Relaxed surfaces of Al7Ge3Ru8Si2Ir4Cs2 (I4/mmm)

Miller indices refer to the conventional cell with roughly a = 4.2 Å, c = 48.4 Å. A slab's termination, or an adsorbate's site, needn't be the most stable one. Unless it was free, the lattice is the bulk crystal's, which may come from another functional.

A (001) slab (7 Al, 2 Cs, 3 Ge, 4 Ir, 8 Ru and 2 Si atoms), relaxed in r2SCAN+rVV10:
26
Lattice="4.1665 0 0 0 4.1665 0 0 0 37.7152" pbc="T T F"
Cs 0 0 8.094
Ge 2.083 2.083 10.058
Ir 2.083 0 11.416
Ir 0 2.083 11.416
Al 0 0 12.846
Al 2.083 2.083 13.002
Ru 2.083 0 14.462
Ru 0 2.083 14.462
Si 0 0 15.829
Al 2.083 2.083 15.909
Ru 2.083 0 17.362
Ru 0 2.083 17.362
Ge 0 0 18.858
Al 2.083 2.083 18.858
Ru 2.083 0 20.353
Ru 0 2.083 20.353
Al 2.083 2.083 21.807
Si 0 0 21.886
Ru 2.083 0 23.253
Ru 0 2.083 23.253
Al 2.083 2.083 24.713
Al 0 0 24.869
Ir 2.083 0 26.299
Ir 0 2.083 26.299
Ge 2.083 2.083 27.658
Cs 0 0 29.621

A (101) slab (21 Al, 6 Cs, 9 Ge, 12 Ir, 24 Ru and 6 Si atoms), relaxed in r2SCAN+rVV10 with the first 26 atoms held:
78
Lattice="4.1665 0 0 -2.0832 24.2993 0 0 0 28.4278" pbc="T T F"
Ge 2.083 14.805 12.341
Ir 0 16.17 12.459
Al 2.083 17.751 12.595
Ru 0 19.205 12.72
Al 2.083 20.646 12.844
Ru 0 22.095 12.968
Al 2.083 23.585 13.097
Ru 2.083 0.776 13.225
Al 0 2.224 13.349
Ru 2.083 3.665 13.473
Al 0 5.119 13.599
Ir 2.083 6.701 13.735
Ge 0 8.065 13.852
Cs 0 12.778 14.258
Ir 2.083 15.991 14.534
Al 0 17.417 14.657
Ru 2.083 19.027 14.795
Si 0 20.387 14.912
Ru 2.083 21.916 15.044
Ge 0 23.406 15.172
Ru 0 0.597 15.3
Si 2.083 2.126 15.432
Ru 0 3.487 15.549
Al 2.083 5.096 15.687
Ir 0 6.522 15.81
Cs 2.083 9.735 16.087
Ge 2.083 15.799 7.872
Al 2.083 18.358 8.282
Ir 0 16.866 8.379
Ru 0 19.669 8.646
Al 2.083 21.103 8.578
Al 2.083 23.962 8.834
Ru 0 22.473 8.934
Al 0 2.529 9.074
Ru 2.083 1.113 9.188
Al 0 5.3 9.271
Ge 0 7.91 9.308
Ru 2.083 3.937 9.381
Ir 2.083 6.759 9.607
Cs 0 13.374 9.58
Ir 2.083 16.418 10.378
Al 0 17.84 10.599
Ru 2.083 19.434 10.64
Si 0 20.781 10.803
Ru 2.083 22.289 10.909
Ge 0 23.766 11.06
Ru 0 0.944 11.162
Si 2.083 2.453 11.311
Ru 0 3.804 11.388
Cs 2.083 9.904 11.542
Al 2.083 5.381 11.611
Ir 0 6.823 11.647
Ge 2.083 14.504 16.566
Ir 0 15.846 16.605
Al 2.083 17.471 16.726
Ru 0 18.86 16.85
Al 2.083 20.314 17.018
Ru 0 21.757 17.09
Ru 2.083 0.397 17.344
Al 2.083 23.221 17.288
Al 0 1.832 17.518
Ru 2.083 3.292 17.602
Al 0 4.679 17.717
Ir 2.083 6.297 17.881
Ge 0 7.609 18.077
Ir 2.083 15.92 18.591
Al 0 17.191 18.856
Si 0 20.102 18.947
Ru 2.083 18.757 18.996
Ru 2.083 21.571 19.227
Ge 0 23.038 19.388
Ru 0 0.211 19.48
Si 2.083 1.707 19.456
Cs 0 13.48 19.649
Ru 0 3.018 19.735
Ir 0 5.873 19.828
Al 2.083 4.578 19.869
Cs 2.083 8.049 21.312

A (103) slab (21 Al, 6 Cs, 9 Ge, 12 Ir, 24 Ru and 6 Si atoms), relaxed in r2SCAN+rVV10 with the first 37 atoms held:
78
Lattice="4.1665 0 0 -2.0832 25.0035 0 0 0 31.3344" pbc="T T F"
Ru 2.083 22.807 12.783
Al 2.083 15.169 12.963
Si 0 24.293 13.167
Ru 0 16.582 13.328
Ru 0 0.611 13.508
Al 2.083 17.982 13.689
Cs 0 9.988 13.777
Al 2.083 2.176 13.912
Ru 0 19.39 14.053
Ir 0 3.561 14.27
Al 2.083 20.838 14.427
Ir 2.083 13.111 14.584
Ru 0 22.286 14.801
Al 0 14.497 14.941
Cs 2.083 6.684 15.076
Al 2.083 23.694 15.164
Ru 2.083 16.061 15.345
Ru 2.083 0.091 15.525
Si 0 17.383 15.686
Al 0 1.504 15.89
Ru 2.083 18.869 16.07
Ir 2.083 3.041 16.287
Ge 2.083 11.264 16.258
Ge 0 20.317 16.444
Ge 0 4.367 16.629
Ir 0 12.59 16.601
Ru 2.083 21.765 16.818
Al 2.083 14.127 16.997
Si 0 23.251 17.201
Ru 0 15.54 17.362
Ru 2.083 24.573 17.543
Al 2.083 16.94 17.724
Cs 0 8.947 17.812
Al 2.083 1.134 17.946
Ru 0 18.348 18.087
Ir 0 2.52 18.304
Al 2.083 19.796 18.461
Ge 2.083 14.038 7.966
Ir 0 15.008 8.647
Al 2.083 16.497 8.803
Cs 0 11.308 9.302
Ru 0 17.73 9.383
Al 2.083 19.152 9.571
Ru 0 20.455 10.137
Al 2.083 21.941 10.299
Ir 2.083 14.258 10.534
Ru 0 23.335 10.876
Al 0 15.609 11.002
Al 2.083 24.763 11.038
Ru 2.083 17.161 11.315
Ru 2.083 1.13 11.539
Al 0 2.513 11.725
Si 0 18.467 11.695
Ru 2.083 19.933 12.058
Ge 2.083 12.366 12.159
Ir 2.083 3.945 12.261
Ge 0 5.141 12.276
Ge 0 21.374 12.444
Ir 0 13.643 12.564
Ir 2.083 12.24 18.524
Ru 0 21.22 18.794
Al 0 13.484 19.01
Al 2.083 22.605 19.205
Cs 2.083 5.544 19.288
Ru 2.083 15.054 19.432
Ru 0 24.027 19.533
Si 0 16.394 19.616
Al 0 0.367 19.877
Ru 2.083 17.804 20.127
Ir 2.083 1.924 20.324
Ge 0 19.236 20.523
Ge 0 3.168 20.746
Ru 2.083 20.665 20.859
Si 0 22.149 21.096
Ru 2.083 23.382 21.59
Al 0 24.887 21.994
Ir 0 1.16 22.167
Cs 2.083 3.015 24.024

A (105) slab (21 Al, 6 Cs, 9 Ge, 12 Ir, 24 Ru and 6 Si atoms), relaxed in r2SCAN+rVV10 with the first 45 atoms held:
78
Lattice="4.1665 0 0 -2.0832 26.3555 0 0 0 32.3722" pbc="T T F"
Ru 2.083 15.925 12.995
Cs 0 5.853 13.197
Al 2.083 11.097 13.186
Ru 0 22.16 13.41
Ge 0 17.299 13.586
Ru 0 12.438 13.763
Cs 2.083 2.389 13.975
Al 2.083 23.501 13.987
Ru 2.083 18.673 14.177
Al 2.083 13.766 14.334
Ir 2.083 8.816 14.472
Ir 0 24.959 14.614
Si 0 20.083 14.784
Ru 0 15.102 14.909
Al 0 10.13 15.038
Ge 2.083 26.217 15.155
Ru 2.083 21.337 15.324
Al 2.083 16.476 15.5
Ru 2.083 11.614 15.676
Ge 2.083 6.734 15.845
Al 0 22.821 15.962
Ru 0 17.849 16.091
Si 0 12.868 16.216
Ir 0 7.992 16.386
Ir 2.083 24.136 16.528
Al 2.083 19.185 16.666
Ru 2.083 14.279 16.822
Cs 0 4.206 17.025
Al 2.083 9.451 17.013
Ru 0 20.514 17.237
Ge 0 15.652 17.413
Ru 0 10.791 17.59
Cs 2.083 0.743 17.802
Al 2.083 21.854 17.814
Ru 2.083 17.026 18.005
Al 2.083 12.119 18.161
Ir 2.083 7.169 18.299
Ir 0 23.312 18.441
Si 0 18.436 18.611
Ru 0 13.455 18.736
Al 0 8.484 18.865
Ge 2.083 24.57 18.982
Ru 2.083 19.69 19.151
Al 2.083 14.829 19.327
Ru 2.083 9.968 19.503
Ge 2.083 10.73 8.074
Ir 0 11.586 8.896
Cs 0 7.868 8.99
Al 2.083 13.03 9.273
Ru 0 14.158 10.031
Al 2.083 15.538 10.423
Ir 2.083 10.556 10.65
Ru 0 16.743 11.176
Al 0 11.818 11.316
Al 2.083 18.181 11.588
Ru 2.083 13.307 11.855
Ge 2.083 8.429 11.958
Si 0 14.543 12.427
Ru 0 19.481 12.364
Ir 0 9.641 12.565
Al 2.083 20.868 12.757
Al 0 21.171 19.768
Si 0 11.275 19.935
Ru 0 16.183 19.878
Ir 2.083 22.482 20.363
Al 2.083 17.487 20.491
Ru 2.083 12.579 20.657
Ru 0 18.844 21.027
Ge 0 13.953 21.265
Al 2.083 20.113 21.601
Ru 2.083 15.311 21.832
Cs 0 25.389 21.845
Ir 0 21.574 22.242
Si 0 16.763 22.288
Ge 2.083 22.714 22.85
Ru 2.083 17.911 22.955
Al 0 19.35 23.6
Ir 2.083 20.573 23.983

A (118) slab (35 Al, 10 Cs, 15 Ge, 20 Ir, 40 Ru and 10 Si atoms), relaxed in r2SCAN+rVV10 with the first 52 atoms held:
130
Lattice="5.8923 0 0 2.9461 26.9257 0 0 0 30.8237" pbc="T T F"
Si 2.946 12.596 12.761
Al 5.892 12.669 12.796
Ge 2.946 6.108 12.88
Ru 4.419 17.31 13.417
Ru 7.365 17.31 13.417
Ir 4.419 23.947 13.371
Ir 7.365 23.947 13.371
Cs 5.892 0.566 13.458
Ru 1.473 10.724 13.488
Ru 4.419 10.724 13.488
Al 2.946 21.875 14.001
Al 5.892 8.626 14.105
Ge 2.946 15.321 14.087
Al 5.892 15.321 14.087
Al 5.892 22.015 14.069
Al 2.946 8.767 14.174
Cs 2.946 3.15 14.716
Ru 4.419 19.918 14.687
Ru 7.365 19.918 14.687
Ir 1.473 6.695 14.803
Ir 4.419 6.695 14.803
Ru 1.473 13.331 14.757
Ru 4.419 13.331 14.757
Ge 2.946 24.533 15.295
Si 5.892 11.307 15.41
Al 2.946 11.379 15.445
Si 2.946 18.046 15.414
Al 5.892 17.973 15.378
Ge 5.892 4.819 15.529
Ir 4.419 22.657 16.02
Ir 7.365 22.657 16.02
Ru 1.473 9.434 16.137
Ru 4.419 9.434 16.137
Ru 4.419 16.021 16.066
Ru 7.365 16.021 16.066
Cs 5.892 26.202 16.107
Al 5.892 20.585 16.65
Al 2.946 14.031 16.736
Ge 5.892 14.031 16.736
Al 2.946 20.726 16.718
Al 2.946 7.337 16.754
Al 5.892 7.477 16.823
Ru 4.419 18.629 17.336
Ru 7.365 18.629 17.336
Cs 5.892 1.861 17.365
Ru 1.473 12.042 17.406
Ru 4.419 12.042 17.406
Ir 1.473 5.405 17.452
Ir 4.419 5.405 17.452
Ge 5.892 23.244 17.944
Al 2.946 16.683 18.027
Si 5.892 16.756 18.063
Cs 2.946 7.752 7.181
Cs 5.892 24.132 7.8
Ru 4.569 13.479 8.318
Ru 7.216 13.479 8.318
Al 5.892 11.29 8.825
Al 2.946 11.52 8.762
Ru 4.632 15.814 9.528
Ru 7.152 15.814 9.528
Ir 1.534 9.471 9.574
Ir 4.358 9.471 9.574
Ge 2.946 26.408 9.588
Ge 5.892 7.628 10.137
Al 2.946 14.001 10.172
Al 5.892 20.409 10.171
Si 5.892 13.852 10.295
Si 2.946 20.299 10.357
Ru 4.44 18.525 10.746
Ru 7.344 18.525 10.746
Ru 1.492 12.042 10.844
Ru 4.4 12.042 10.844
Ir 4.508 25.194 10.847
Ir 7.277 25.194 10.847
Al 5.892 23.144 11.337
Al 2.946 16.588 11.35
Al 2.946 23.348 11.416
Al 5.892 10.091 11.531
Ge 5.892 16.607 11.538
Al 2.946 9.947 11.555
Cs 5.892 4.443 11.716
Ru 4.412 21.243 11.975
Ru 7.372 21.243 11.975
Ir 1.474 7.974 12.142
Ir 4.418 7.974 12.142
Ru 4.402 14.621 12.138
Ru 7.383 14.621 12.138
Al 2.946 19.232 12.726
Si 5.892 19.31 12.739
Ge 5.892 25.913 12.757
Si 2.946 10.038 18.038
Ge 2.946 3.432 18.091
Al 5.892 10.107 18.078
Ru 4.432 14.727 18.684
Ru 7.352 14.727 18.684
Ir 4.418 21.387 18.676
Ir 7.367 21.387 18.676
Ru 1.484 8.097 18.833
Ru 4.408 8.097 18.833
Cs 2.946 24.93 19.109
Al 2.946 19.279 19.29
Al 5.892 19.416 19.267
Al 5.892 5.983 19.401
Ge 2.946 12.765 19.359
Al 5.892 12.759 19.425
Al 2.946 6.158 19.507
Ir 1.532 4.126 19.974
Ir 4.36 4.126 19.974
Ru 4.433 17.333 19.972
Ru 7.351 17.333 19.972
Ru 1.465 10.745 20.155
Ru 4.427 10.745 20.155
Si 5.892 8.899 20.434
Si 2.946 15.512 20.543
Al 5.892 15.411 20.636
Al 2.946 8.867 20.654
Ge 2.946 21.757 20.682
Ge 5.892 2.846 21.203
Ir 4.48 19.916 21.24
Ir 7.304 19.916 21.24
Ru 1.542 13.544 21.351
Ru 4.35 13.544 21.351
Al 2.946 11.6 21.966
Al 5.892 17.876 22.041
Al 2.946 18.101 22.007
Ge 5.892 11.773 22.062
Ru 4.273 15.934 22.506
Ru 7.511 15.934 22.506
Cs 2.946 4.935 23.043
Cs 5.892 21.633 23.645

A (112) slab (28 Al, 8 Cs, 12 Ge, 16 Ir, 32 Ru and 8 Si atoms), relaxed in r2SCAN+rVV10 with the first 44 atoms held:
104
Lattice="5.8923 0 0 0 24.3884 0 0 0 29.7329" pbc="T T F"
Ru 1.473 19.135 12.412
Ru 4.419 19.135 12.412
Ge 0 8.036 12.545
Cs 2.946 9.878 12.769
Ru 1.473 22.014 12.762
Ru 4.419 22.014 12.762
Ru 1.473 0.595 13.124
Ru 4.419 0.595 13.124
Cs 0 12.731 13.117
Ge 2.946 14.573 13.341
Ru 1.473 3.474 13.474
Ru 4.419 3.474 13.474
Al 0 17.353 13.679
Al 2.946 17.509 13.698
Ir 1.473 6.498 13.842
Ir 4.419 6.498 13.842
Si 0 20.312 14.039
Al 2.946 20.393 14.049
Ge 0 23.321 14.405
Al 2.946 23.321 14.405
Si 0 1.941 14.771
Al 2.946 1.86 14.762
Ir 1.473 15.755 14.968
Ir 4.419 15.755 14.968
Al 2.946 4.745 15.112
Al 0 4.9 15.131
Ru 1.473 18.779 15.336
Ru 4.419 18.779 15.336
Ge 2.946 7.68 15.47
Cs 0 9.522 15.694
Ru 1.473 21.658 15.687
Ru 4.419 21.658 15.687
Ru 1.473 0.239 16.048
Ru 4.419 0.239 16.048
Cs 2.946 12.375 16.041
Ge 0 14.218 16.265
Ru 1.473 3.118 16.398
Ru 4.419 3.118 16.398
Al 2.946 16.997 16.604
Al 0 17.153 16.622
Ir 1.473 6.142 16.767
Ir 4.419 6.142 16.767
Al 0 20.037 16.973
Si 2.946 19.957 16.964
Si 0 21.071 8.614
Cs 2.946 13.706 8.704
Ir 1.599 16.834 9.225
Ir 4.293 16.834 9.225
Si 0 2.562 9.331
Ru 1.54 19.47 9.488
Ru 4.353 19.47 9.488
Ru 1.583 22.326 9.889
Ru 4.309 22.326 9.889
Ge 0 15.226 10.188
Ru 1.581 1.029 10.267
Ru 4.311 1.029 10.267
Ru 1.536 3.909 10.571
Ru 4.356 3.909 10.571
Al 0 17.945 10.792
Al 2.946 17.786 10.96
Ir 1.568 6.66 11.081
Ir 4.324 6.66 11.081
Si 2.946 20.684 11.092
Al 0 20.764 11.129
Al 0 23.708 11.336
Ge 2.946 23.683 11.544
Al 0 2.231 11.842
Si 2.946 2.328 11.817
Ir 1.471 16.092 12.037
Ir 4.421 16.092 12.037
Al 0 5.071 12.178
Al 2.946 5.146 12.347
Al 0 22.968 17.31
Ge 2.946 22.96 17.351
Al 0 1.492 17.71
Si 2.946 1.586 17.657
Ir 1.466 15.361 17.925
Ir 4.427 15.361 17.925
Al 0 4.402 17.974
Al 2.946 4.524 18.04
Ru 1.463 18.415 18.266
Ru 4.429 18.415 18.266
Ge 0 7.416 18.405
Ru 1.481 21.294 18.609
Ru 4.411 21.294 18.609
Cs 2.946 9.332 18.737
Ru 1.487 24.28 18.973
Ru 4.406 24.28 18.973
Ge 2.946 13.906 19.128
Ru 1.464 2.776 19.316
Ru 4.429 2.776 19.316
Al 2.946 16.827 19.346
Al 0 16.741 19.352
Ir 1.451 5.824 19.692
Ir 4.441 5.824 19.692
Al 2.946 19.691 19.765
Ge 0 22.638 20.058
Al 2.946 22.627 20.08
Al 2.946 1.187 20.469
Cs 0 12.94 20.621
Al 2.946 4.071 20.737
Al 0 4.14 20.754
Ge 2.946 6.91 21.216
Cs 0 7.437 22.93
